Relaxed point defects in LaNa2Ge4 (Immm)

Each is one defect in a periodic cell, named by the atoms that it adds and removes. Nearby atoms may have rearranged, and its site needn't be the most stable one. Unless it was free, the lattice is the bulk crystal's, which may come from another functional.

One Na vacancy (Ge28La7Na13), relaxed in r2SCAN:
48
Lattice="-4.0312 -9.0859 0 6.0467 2.2715 9.2063 -10.0779 -2.2715 9.2063" pbc="T T T"
La -4.028 -9.066 0.005
Ge -1.998 -2.498 1.238
Ge -4.005 -6.852 2.601
Ge -0.001 -2.278 2.636
Na -5.986 -9.122 3.479
Na -2.005 -4.561 3.498
Na -3.953 -6.874 5.656
Na -7.994 -6.808 5.738
Na -0.068 -6.831 5.682
Na -4.029 -2.293 5.712
Na 0.022 -2.184 5.692
Ge -6.036 -9.086 6.598
Ge -10.069 -8.865 6.595
Ge -2.028 -4.564 6.565
Ge -6.057 -4.386 6.616
Ge 2.01 -0.112 6.621
Ge -8.061 -9.339 7.979
Ge -8.051 -4.799 8.05
Ge -4.03 -4.759 7.969
Ge -0.013 -4.29 7.951
Ge 0 0.239 8.005
Ge 4.028 0.249 8.01
La -10.089 -6.803 9.157
La -6.044 -6.814 9.234
La -2.015 -6.795 9.244
La -6.046 -2.259 9.196
La -2.023 -2.267 9.207
La 2.012 -2.264 9.169
Ge -12.09 -8.859 10.431
Ge -8.097 -8.776 10.441
Ge 0.009 -4.736 10.426
Ge -4.036 -4.319 10.435
Ge -0.012 -0.243 10.447
Ge -8.053 -4.138 10.531
Ge -10.114 -9.395 11.788
Ge -6.039 -4.797 11.796
Ge -2.012 -4.548 11.837
Ge -2.052 -0.062 11.832
Ge 2.026 0.156 11.808
Na -8.142 -6.814 12.693
Na -4.035 -6.842 12.681
Na -4.049 -2.312 12.719
Na 0.037 -2.336 12.68
Na -6.093 -4.478 14.891
Na -2.022 -0.005 14.932
Ge -8.075 -6.834 15.768
Ge -4.012 -2.244 15.827
Ge -6.048 -7.013 17.173

One La vacancy (Ge28La6Na14), relaxed in r2SCAN:
48
Lattice="-4.0312 -9.0859 0 6.0467 2.2715 9.2063 -10.0779 -2.2715 9.2063" pbc="T T T"
Ge -1.889 -1.776 1.132
Ge -4.088 -6.64 2.625
Ge -0.035 -2.406 2.595
Na 1.798 0.011 3.341
Na -1.954 -4.533 3.513
Na -6.058 -9.092 3.58
Na -8.089 -6.851 5.698
Na -4.061 -6.758 5.714
Na -4.076 -2.263 5.67
Na -0.033 -2.241 5.67
Ge -6.073 -8.923 6.647
Ge -2.004 -4.65 6.619
Ge 2.01 0.196 6.578
Ge -10.171 -8.994 6.703
Ge -6.135 -4.662 6.686
Ge -8.101 -9.376 8.011
Ge -4.053 -4.251 7.984
Ge 0.023 -4.298 8.002
Ge -8.193 -4.008 8.045
Ge 0.003 -0.283 7.968
Ge 4.033 -0.267 7.96
La -6.054 -6.8 9.136
La -2.012 -6.804 9.073
La -10.087 -6.829 9.17
La 2.025 -2.257 9.242
La -6.05 -2.282 9.34
La -2.008 -2.286 9.277
Ge -8.066 -8.803 10.445
Ge 0.13 -5.078 10.368
Ge -8.085 -4.788 10.41
Ge -4.009 -4.835 10.429
Ge 0.039 0.29 10.401
Ge -12.096 -8.819 10.453
Ge -1.928 -4.424 11.726
Ge 2.109 -0.092 11.71
Ge -10.073 -9.282 11.835
Ge -6.058 -4.436 11.794
Ge -1.989 -0.163 11.766
Na -8.029 -6.845 12.742
Na -3.987 -6.823 12.742
Na -4.001 -2.328 12.698
Na 0.027 -2.235 12.715
Na -2.005 0.006 14.832
Na -6.108 -4.553 14.9
Na -9.861 -9.097 15.072
Ge -8.028 -6.68 15.818
Ge -3.974 -2.446 15.787
Ge -6.173 -7.31 17.281

One Ge vacancy (Ge27La7Na14), relaxed in r2SCAN:
48
Lattice="-4.0312 -9.0859 0 6.0467 2.2715 9.2063 -10.0779 -2.2715 9.2063" pbc="T T T"
La -0.009 -0.053 0.04
Ge -1.991 -2.188 1.185
Ge -4.04 -6.91 2.599
Ge 0.051 -2.157 2.62
Na -6.077 -9.09 3.462
Na -1.999 -4.494 3.459
Na -4.113 -6.866 5.748
Na -8.061 -6.8 5.717
Na -0.148 -2.346 5.738
Na -4.069 -2.246 5.713
Ge -6.061 -9.214 6.637
Ge -10.114 -9.08 6.565
Ge -6.047 -4.697 6.601
Ge -2.028 -4.728 6.565
Ge 3.924 -0.091 7.901
Ge 0.131 -0.019 7.881
Ge -8.107 -8.852 7.966
Ge 0.021 -4.836 7.969
Ge -8.038 -4.316 8.006
Ge -4.024 -4.282 7.961
La -6.013 -6.883 9.129
La -1.985 -2.249 9.143
La -1.99 -6.851 9.19
La -10.109 -6.817 9.173
La -6.044 -2.286 9.219
La 2.021 -2.262 9.205
Ge -8.063 -9.398 10.438
Ge -12.089 -8.868 10.421
Ge -8.03 -4.927 10.447
Ge -4.032 -4.822 10.413
Ge -0.007 -4.28 10.418
Ge -0.02 -0.003 10.364
Ge -10.061 -9.029 11.837
Ge -2.012 -4.639 11.795
Ge -6.032 -4.329 11.786
Ge 2.006 -0.061 11.767
Ge -2.026 0.068 11.811
Na -8.038 -2.226 12.49
Na -4.063 -6.856 12.666
Na -8.047 -6.842 12.714
Na -3.944 -2.329 12.692
Na -0.016 -2.233 12.68
Na -9.925 -9.121 14.935
Na -5.938 -4.548 14.926
Na -2.017 -0.021 14.891
Ge -8.064 -6.51 15.814
Ge -4.017 -2.285 15.868
Ge -6.063 -7.077 17.167
